Relaxed point defects in Ti2CoGa8 (P4/mmm)

Each is one defect in a periodic cell, named by the atoms that it adds and removes. Nearby atoms may have rearranged, and its site needn't be the most stable one. Unless it was free, the lattice is the bulk crystal's, which may come from another functional.

One interstitial H atom (Co2Ga16HTi4), relaxed in r2SCAN with the lattice free:
23
Lattice="3.9629 -3.963 0 -8.0532 -0.1272 0 20.133 0.3181 -10.3728" pbc="T T T"
Co 19.974 -3.674 -10.371
H 18.92 -2.62 -10.371
Co 20.11 0.28 -10.371
Ga 16.053 -1.797 -9.07
Ga 10.044 0.12 -9.07
Ga 12.107 -1.824 -9.008
Ga 14.034 0.103 -9.008
Ga 10.03 -1.91 -7.165
Ga 14.07 -1.86 -7.113
Ti 8.049 0.071 -7.122
Ti 12.065 0.145 -7.083
Ga 8.02 -1.94 -5.182
Ga 12.047 -1.876 -5.187
Ga 6.033 0.036 -5.187
Ga 10.06 0.099 -5.182
Ga 1.99 -2.051 -3.257
Ti -0.015 -0.046 -3.286
Ga 6.003 -1.974 -3.204
Ti 4.022 0.007 -3.248
Ga 0.027 -2.015 -1.361
Ga 1.955 -0.088 -1.361
Ga 3.973 -1.988 -1.299
Ga -2.036 -0.071 -1.299
